Relaxed crystal structures

In4PbBi4 (I4/m), relaxed in r2SCAN+rVV10:
{"group": "I4/m", "cell": {"a": 10.93, "c": 4.396}, "sites": [["In", "8h", 0.3268, 0.3431, 0], ["Pb", "2a", 0, 0, 0], ["Bi", "8h", 0.0385, 0.3218, 0]]}

In4GeBi4 (I4/m), relaxed in r2SCAN+rVV10:
{"group": "I4/m", "cell": {"a": 10.789, "c": 4.303}, "sites": [["In", "8h", 0.3357, 0.359, 0], ["Ge", "2a", 0, 0, 0], ["Bi", "8h", 0.0445, 0.3196, 0]]}

In4GeSb4 (I4/m), relaxed in r2SCAN+rVV10:
{"group": "I4/m", "cell": {"a": 11.755, "c": 4.061}, "sites": [["In", "8h", 0.2742, 0.3951, 0], ["Ge", "2a", 0, 0, 0], ["Sb", "8h", 0.0811, 0.2363, 0]]}

In4SnSb4 (I4/m), relaxed in r2SCAN+rVV10:
{"group": "I4/m", "cell": {"a": 11.004, "c": 4.132}, "sites": [["In", "8h", 0.3685, 0.3302, 0], ["Sn", "2a", 0, 0, 0], ["Sb", "8h", 0.0976, 0.3645, 0]]}
